Relaxed structures: P4/nmm LaOBr(001) on Pnma Sb2Se3(100)

8 cells of LaOBr(001) on 3 of Sb2Se3(100), with [1-10] along [001]; the film is strained by +2.2% and −0.7% in the plane and −0.8% along its normal. The learned potential PET-MAD placed the film on the substrate, for up to three pairs of terminations. DFT then relaxed up to 6 Å on each side of the interface, with the rest of the substrate held and the rest of the film rigid, and the same atoms of each slab alone.

The interface (48 Br, 48 La, 48 O, 48 Sb and 72 Se atoms), relaxed in r2SCAN+rVV10:
264
Lattice="0 11.6356 0 -11.9745 0 0 0 0 60.48" pbc="T T F"
Se -10.981 2.22 7.17
Se -6.989 2.22 7.17
Se -2.998 2.22 7.17
Sb -8.989 0.526 8.043
Sb -4.997 0.526 8.043
Sb -1.006 0.526 8.043
Se -8.986 5.281 7.988
Se -4.995 5.281 7.988
Se -1.004 5.281 7.988
Sb -10.982 4.043 9.232
Sb -6.991 4.043 9.232
Sb -2.999 4.043 9.232
Se -10.977 10.084 9.167
Se -6.986 10.084 9.167
Se -2.994 10.084 9.167
Sb -8.986 7.879 10.149
Sb -4.995 7.879 10.149
Sb -1.004 7.879 10.149
Se -8.983 1.492 10.421
Se -4.991 1.492 10.421
Se -1 1.492 10.421
Se -10.981 6.416 11.252
Se -6.989 6.416 11.252
Se -2.998 6.416 11.252
Sb -10.982 11.212 11.495
Sb -6.99 11.212 11.495
Sb -2.999 11.212 11.495
Se -8.981 9.385 12.32
Se -4.989 9.385 12.32
Se -0.998 9.385 12.32
Se -10.977 3.567 13.275
Se -6.985 3.567 13.275
Se -2.994 3.567 13.275
Sb -8.981 5.378 14.054
Sb -4.989 5.378 14.054
Sb -0.998 5.378 14.054
Se -8.981 0.633 14.266
Se -4.989 0.633 14.266
Se -0.998 0.633 14.266
Se -10.977 7.304 15.156
Se -6.985 7.304 15.156
Se -2.994 7.304 15.156
Sb -10.977 1.996 15.436
Sb -6.985 1.996 15.436
Sb -2.994 1.996 15.436
Sb -8.981 9.64 16.155
Sb -4.989 9.64 16.155
Sb -0.998 9.64 16.155
Se -8.981 4.331 16.436
Se -4.989 4.331 16.436
Se -0.998 4.331 16.436
Se -10.977 11.002 17.325
Se -6.985 11.002 17.325
Se -2.994 11.002 17.325
Sb -10.977 6.258 17.537
Sb -6.985 6.258 17.537
Sb -2.994 6.258 17.537
Se -8.981 8.068 18.317
Se -4.989 8.068 18.317
Se -0.998 8.068 18.317
Se -10.977 2.251 19.271
Se -6.985 2.251 19.271
Se -2.994 2.251 19.271
Sb -8.981 0.44 20.05
Sb -4.989 0.44 20.05
Sb -0.998 0.44 20.05
Se -8.981 5.184 20.262
Se -4.989 5.184 20.262
Se -0.998 5.184 20.262
Se -10.977 10.149 21.152
Se -6.985 10.149 21.152
Se -2.994 10.149 21.152
Sb -10.977 3.822 21.432
Sb -6.985 3.822 21.432
Sb -2.994 3.822 21.432
Sb -8.981 7.814 22.152
Sb -4.989 7.814 22.152
Sb -0.998 7.814 22.152
Se -8.981 1.487 22.432
Se -4.989 1.487 22.432
Se -0.998 1.487 22.432
Se -10.977 6.451 23.322
Se -6.985 6.451 23.322
Se -2.994 6.451 23.322
Sb -10.977 11.196 23.534
Sb -6.985 11.196 23.534
Sb -2.994 11.196 23.534
Se -8.981 9.385 24.313
Se -4.989 9.385 24.313
Se -0.998 9.385 24.313
Se -10.97 3.539 25.206
Se -6.955 3.542 25.242
Se -3.009 3.542 25.243
Sb -8.971 5.37 26.026
Sb -4.98 5.41 26.044
Sb -0.991 5.37 26.026
Se -8.955 0.636 26.277
Se -4.982 0.587 26.333
Se -1.012 0.634 26.279
Se -10.97 7.291 27.082
Se -6.995 7.28 27.106
Se -2.971 7.278 27.107
Sb -10.97 2.062 27.395
Sb -6.993 2.059 27.418
Sb -2.975 2.058 27.419
Sb -8.973 9.858 28.203
Sb -4.984 9.88 28.245
Sb -0.996 9.859 28.206
Se -8.992 4.265 28.372
Se -4.984 4.318 28.404
Se -0.969 4.266 28.373
Sb -6.987 6.305 29.485
Sb -2.982 6.3 29.485
Sb -10.972 6.371 29.479
Se -6.982 11.048 29.53
Se -2.987 11.047 29.534
Se -10.971 11.101 29.453
Se -4.982 7.95 30.3
Se -8.985 8.101 30.257
Se -0.984 8.094 30.258
Br -8.043 0.925 33.1
Br -2.007 0.926 33.102
Br -11.013 3.845 33.064
Br -5.024 3.812 33.065
Br -7.959 6.631 33.183
Br -2.092 6.637 33.181
Br -11.009 9.626 33.166
Br -5.029 9.746 33.215
La -11.012 0.906 34.682
La -5.026 0.917 34.698
La -8.015 3.801 34.7
La -2.035 3.801 34.7
La -11.013 6.715 34.699
La -5.026 6.712 34.694
La -8.018 9.646 34.684
La -2.032 9.646 34.684
O -9.522 2.358 35.869
O -6.522 2.361 35.875
O -3.528 2.361 35.875
O -0.528 2.358 35.869
O -9.52 5.263 35.874
O -6.512 5.259 35.883
O -3.538 5.26 35.883
O -0.531 5.263 35.873
O -9.511 8.172 35.863
O -6.524 8.178 35.863
O -3.526 8.179 35.863
O -0.54 8.172 35.863
O -9.513 11.088 35.87
O -6.536 11.097 35.882
O -3.515 11.097 35.882
O -0.537 11.088 35.87
La -8.016 6.723 37.043
La -2.035 6.724 37.043
La -11.012 9.63 37.036
La -5.025 9.634 37.035
La -8.023 0.903 37.057
La -2.028 0.903 37.057
La -11.012 3.811 37.056
La -5.025 3.814 37.067
Br -11.013 0.904 38.536
Br -5.025 0.904 38.536
Br -8.019 3.813 38.536
Br -2.032 3.813 38.536
Br -11.013 6.722 38.536
Br -5.025 6.722 38.536
Br -8.019 9.631 38.536
Br -2.032 9.631 38.536
Br -8.019 0.903 40.538
Br -2.031 0.903 40.538
Br -11.012 3.812 40.538
Br -5.025 3.812 40.538
Br -8.019 6.721 40.538
Br -2.031 6.721 40.538
Br -11.012 9.63 40.538
Br -5.025 9.63 40.538
La -11.013 0.904 42.027
La -5.026 0.904 42.027
La -8.02 3.813 42.027
La -2.032 3.813 42.027
La -11.013 6.722 42.027
La -5.026 6.722 42.027
La -8.02 9.631 42.027
La -2.032 9.631 42.027
O -9.518 2.36 43.208
O -6.522 2.359 43.21
O -3.531 2.36 43.208
O -0.535 2.359 43.21
O -9.516 5.268 43.21
O -6.525 5.268 43.208
O -3.529 5.268 43.21
O -0.538 5.268 43.208
O -9.518 8.177 43.208
O -6.522 8.176 43.21
O -3.531 8.177 43.208
O -0.535 8.176 43.21
O -9.516 11.085 43.21
O -6.525 11.086 43.208
O -3.529 11.085 43.21
O -0.538 11.086 43.208
La -8.019 0.906 44.391
La -2.032 0.906 44.391
La -11.013 3.815 44.391
La -5.026 3.815 44.391
La -8.019 6.724 44.391
La -2.032 6.724 44.391
La -11.013 9.633 44.391
La -5.026 9.633 44.391
Br -11.013 0.904 45.881
Br -5.025 0.904 45.881
Br -8.019 3.813 45.881
Br -2.032 3.813 45.881
Br -11.013 6.722 45.881
Br -5.025 6.722 45.881
Br -8.019 9.631 45.881
Br -2.032 9.631 45.881
Br -8.019 0.903 47.883
Br -2.031 0.903 47.883
Br -11.012 3.812 47.883
Br -5.025 3.812 47.883
Br -8.019 6.721 47.883
Br -2.031 6.721 47.883
Br -11.012 9.63 47.883
Br -5.025 9.63 47.883
La -11.014 0.907 49.364
La -5.026 0.907 49.364
La -8.02 3.816 49.364
La -2.033 3.816 49.364
La -11.014 6.724 49.364
La -5.026 6.724 49.364
La -8.02 9.633 49.364
La -2.033 9.633 49.364
O -9.514 2.36 50.551
O -6.517 2.359 50.552
O -3.527 2.36 50.551
O -0.53 2.359 50.552
O -9.511 5.268 50.552
O -6.52 5.269 50.551
O -3.523 5.268 50.552
O -0.533 5.269 50.551
O -9.514 8.178 50.551
O -6.517 8.176 50.552
O -3.527 8.178 50.551
O -0.53 8.176 50.552
O -9.511 11.085 50.552
O -6.52 11.087 50.551
O -3.523 11.085 50.552
O -0.533 11.087 50.551
La -8.017 0.905 51.732
La -2.029 0.905 51.732
La -11.01 3.814 51.732
La -5.023 3.814 51.732
La -8.017 6.723 51.732
La -2.029 6.723 51.732
La -11.01 9.632 51.732
La -5.023 9.632 51.732
Br -11.011 0.902 53.314
Br -5.024 0.902 53.314
Br -8.017 3.811 53.314
Br -2.03 3.811 53.314
Br -11.011 6.72 53.314
Br -5.024 6.72 53.314
Br -8.017 9.629 53.314
Br -2.03 9.629 53.314

The strained slab of P4/nmm LaOBr(001) alone (48 Br, 48 La and 48 O atoms), relaxed in r2SCAN+rVV10:
144
Lattice="0 11.6356 0 -11.9745 0 0 0 0 33.6" pbc="T T F"
Br -8.02 0.901 6.707
Br -2.034 0.901 6.707
Br -11.014 3.809 6.706
Br -5.027 3.81 6.707
Br -8.021 6.719 6.707
Br -2.033 6.719 6.707
Br -11.014 9.627 6.707
Br -5.026 9.627 6.707
La -11.013 0.903 8.284
La -5.026 0.903 8.284
La -8.02 3.812 8.284
La -2.032 3.811 8.285
La -11.014 6.721 8.284
La -5.025 6.72 8.284
La -8.02 9.629 8.284
La -2.033 9.63 8.284
O -9.517 2.356 9.462
O -6.523 2.356 9.462
O -3.529 2.355 9.462
O -0.536 2.356 9.462
O -9.517 5.264 9.462
O -6.523 5.264 9.462
O -3.53 5.265 9.462
O -0.536 5.265 9.462
O -9.517 8.174 9.461
O -6.523 8.174 9.462
O -3.529 8.173 9.462
O -0.536 8.173 9.462
O -9.517 11.082 9.462
O -6.523 11.082 9.462
O -3.529 11.083 9.462
O -0.536 11.082 9.462
La -8.02 0.902 10.641
La -2.033 0.902 10.642
La -11.014 3.811 10.641
La -5.027 3.812 10.641
La -8.02 6.72 10.64
La -2.033 6.72 10.642
La -11.014 9.629 10.641
La -5.028 9.628 10.641
Br -11.014 0.9 12.128
Br -5.027 0.9 12.128
Br -8.02 3.809 12.128
Br -2.033 3.809 12.128
Br -11.014 6.718 12.128
Br -5.027 6.718 12.128
Br -8.02 9.627 12.128
Br -2.033 9.627 12.128
Br -8.02 0.899 14.13
Br -2.033 0.899 14.13
Br -11.014 3.808 14.13
Br -5.026 3.808 14.13
Br -8.02 6.717 14.13
Br -2.033 6.717 14.13
Br -11.014 9.626 14.13
Br -5.026 9.626 14.13
La -11.015 0.9 15.62
La -5.027 0.9 15.62
La -8.021 3.809 15.62
La -2.034 3.809 15.62
La -11.015 6.718 15.62
La -5.027 6.718 15.62
La -8.021 9.627 15.62
La -2.034 9.627 15.62
O -9.52 2.356 16.801
O -6.524 2.355 16.803
O -3.533 2.356 16.801
O -0.536 2.355 16.803
O -9.517 5.264 16.803
O -6.526 5.264 16.801
O -3.53 5.264 16.803
O -0.539 5.264 16.801
O -9.52 8.173 16.801
O -6.524 8.172 16.803
O -3.533 8.173 16.801
O -0.536 8.172 16.803
O -9.517 11.081 16.803
O -6.526 11.082 16.801
O -3.53 11.081 16.803
O -0.539 11.082 16.801
La -8.021 0.902 17.984
La -2.034 0.902 17.984
La -11.014 3.811 17.984
La -5.027 3.811 17.984
La -8.021 6.72 17.984
La -2.034 6.72 17.984
La -11.014 9.629 17.984
La -5.027 9.629 17.984
Br -11.014 0.9 19.474
Br -5.027 0.9 19.474
Br -8.02 3.809 19.474
Br -2.033 3.809 19.474
Br -11.014 6.718 19.474
Br -5.027 6.718 19.474
Br -8.02 9.627 19.474
Br -2.033 9.627 19.474
Br -8.02 0.899 21.475
Br -2.033 0.899 21.475
Br -11.014 3.808 21.475
Br -5.026 3.808 21.475
Br -8.02 6.717 21.475
Br -2.033 6.717 21.475
Br -11.014 9.626 21.475
Br -5.026 9.626 21.475
La -11.015 0.903 22.957
La -5.028 0.903 22.957
La -8.021 3.812 22.957
La -2.034 3.812 22.957
La -11.015 6.721 22.957
La -5.028 6.721 22.957
La -8.021 9.63 22.957
La -2.034 9.63 22.957
O -9.515 2.356 24.143
O -6.519 2.355 24.145
O -3.528 2.356 24.143
O -0.531 2.355 24.145
O -9.512 5.264 24.145
O -6.522 5.265 24.143
O -3.525 5.264 24.145
O -0.535 5.265 24.143
O -9.515 8.174 24.143
O -6.519 8.172 24.145
O -3.528 8.174 24.143
O -0.531 8.172 24.145
O -9.512 11.081 24.145
O -6.522 11.083 24.143
O -3.525 11.081 24.145
O -0.535 11.083 24.143
La -8.018 0.901 25.325
La -2.031 0.901 25.325
La -11.012 3.81 25.325
La -5.024 3.81 25.325
La -8.018 6.719 25.325
La -2.031 6.719 25.325
La -11.012 9.628 25.325
La -5.024 9.628 25.325
Br -11.012 0.899 26.906
Br -5.025 0.899 26.906
Br -8.019 3.807 26.906
Br -2.032 3.807 26.906
Br -11.012 6.716 26.906
Br -5.025 6.716 26.906
Br -8.019 9.625 26.906
Br -2.032 9.625 26.906
